Relaxed structures: Ta on Ga2AsSb(001)

The contact is strained to fit the semiconductor's face, in one or more orientations, and the learned potential PET-MAD chose the terminations. DFT then relaxed each cell, with the semiconductor's middle held.

A periodic cell with two interfaces (As26Ga40Sb20Ta65), relaxed in r2SCAN:
151
Lattice="4.1757 8.3514 0 -8.3514 4.1757 0 -1.4174 0.5631 37.9815" pbc="T T T"
Ga -2.088 2.088 0
Ga -6.264 6.264 0
Ga -2.088 6.264 0
Ga 2.088 6.264 0
Ga -2.088 10.439 0
Sb -4.176 2.088 1.579
Sb 0 2.088 1.579
Sb -4.176 6.264 1.579
Sb 0 6.264 1.579
Sb -4.176 10.439 1.579
Ga -8.351 4.176 3.158
Ga -4.176 4.176 3.158
Ga 0 4.176 3.158
Ga -4.176 8.351 3.158
Ga 0 8.351 3.158
As -6.264 4.176 4.531
As -2.088 4.176 4.531
As -6.264 8.351 4.531
As -2.088 8.351 4.531
As 2.088 8.351 4.531
Ga -6.306 6.224 5.892
Ga -2.116 6.271 5.888
Ga 2.135 6.291 5.855
Ga -2.127 2.103 5.962
Ga -2.045 10.441 5.952
Sb 0.039 6.287 7.404
Sb -0.021 1.984 7.541
Sb -4.21 6.19 7.455
Sb -4.181 10.362 7.495
Sb -4.183 2.312 7.68
Ga 0.828 4.171 8.734
Ga -5.03 8.296 8.9
Ga 0.076 8.39 8.977
Ga -4.313 12.377 9.21
Ga -4.348 4.421 9.5
As 1.793 9.161 10.835
As -2.239 11.149 10.832
As -0.328 4.83 10.899
Ga -4.337 6.958 10.867
As -1.426 7.945 10.912
As -7.447 5.994 11.013
As -5.513 10.169 10.954
Ta -4.395 12.242 11.965
Ta -5.354 4.848 12.1
Ta 0.778 6.984 12.101
Ta -3.388 9.133 12.111
Ta -1.309 2.775 12.185
Ta -2.328 5.819 12.173
Ta -6.498 8.048 12.167
Ta -0.24 10.125 12.203
Ta -4.389 6.988 13.739
Ta -3.363 3.817 13.785
Ta -0.224 4.875 13.787
Ta -7.51 5.942 13.803
Ta -1.297 8.007 13.765
Ta 1.851 9.048 13.764
Ta -5.456 10.128 13.778
Ta -2.32 11.156 13.752
Ta -1.264 2.781 15.395
Ta -5.44 4.884 15.403
Ta -2.313 5.928 15.423
Ta 0.8 6.982 15.39
Ta -6.474 8.032 15.431
Ta -3.366 9.074 15.403
Ta -0.244 10.085 15.413
Ta -4.394 12.195 15.398
Ta -3.357 3.841 17.107
Ta -0.232 4.889 17.084
Ta -7.533 5.93 17.066
Ta -4.403 6.981 17.06
Ta -1.28 8.025 17.087
Ta 1.865 9.07 17.074
Ta -5.45 10.125 17.052
Ta -2.317 11.163 17.057
Ta -1.272 2.796 18.698
Ta -5.448 4.899 18.711
Ta -2.322 5.948 18.698
Ta 0.812 6.983 18.721
Ta -6.481 8.025 18.692
Ta -3.365 9.088 18.7
Ta -0.233 10.117 18.69
Ta -4.401 12.193 18.695
Ta -3.357 3.832 20.363
Ta -0.231 4.874 20.361
Ta -7.549 5.942 20.378
Ta -4.395 6.995 20.392
Ta -1.27 8.039 20.373
Ta 1.845 9.066 20.36
Ta -5.44 10.129 20.355
Ta -2.32 11.165 20.398
Ta -5.449 4.91 21.991
Ta -2.317 5.933 21.97
Ta 0.815 6.963 22.008
Ta -6.483 8.036 21.982
Ta -3.36 9.09 22.038
Ta -0.229 10.121 22.039
Ta -4.402 12.209 21.997
Ta -1.288 2.773 22.063
Ta -0.214 4.849 23.548
Ta -3.394 3.865 23.605
Ta -1.26 8.056 23.635
Ta 1.801 8.957 23.622
Ta -2.272 11.186 23.643
Ta -7.497 5.968 23.654
Ta -4.397 7.008 23.735
Ta -5.447 10.112 23.652
As -2.16 5.858 24.79
As -4.453 12.302 24.84
As -5.426 4.898 24.862
As -6.572 8.116 24.904
As -3.28 9.095 24.924
Ga -1.474 2.689 25.13
Ta 0.673 6.902 25.284
Ga 0.005 9.983 25.271
Ga -3.677 7.027 26.568
Ga -3.572 10.859 26.747
Sb -5.294 2.618 27.636
Sb -0.811 2.671 27.749
Sb -1.194 6.91 27.682
Sb -5.971 10.932 27.746
Sb -6.162 6.863 27.804
Ga -5.592 4.76 29.302
Ga -1.362 4.801 29.274
Ga 2.77 8.89 29.269
Ga -1.382 8.951 29.328
Ga -5.736 8.897 29.43
As -3.48 4.752 30.639
As -3.527 8.9 30.649
As -7.682 4.645 30.695
As 0.699 8.969 30.704
As 0.6 4.767 30.824
Ga -3.503 6.828 32.05
Ga -3.502 2.691 32.068
Ga -7.688 6.777 32.074
Ga 0.669 6.889 32.102
Ga -3.513 10.945 32.079
Sb -1.417 2.651 33.655
Sb -5.593 6.827 33.655
Sb -1.417 6.827 33.655
Sb -5.593 11.002 33.655
Sb -1.417 11.002 33.655
Ga -5.593 4.739 35.234
Ga -1.417 4.739 35.234
Ga -5.593 8.915 35.234
Ga -1.417 8.915 35.234
Ga 2.758 8.915 35.234
As -7.681 4.739 36.608
As -3.505 4.739 36.608
As 0.671 4.739 36.608
As -3.505 8.915 36.608
As 0.671 8.915 36.608
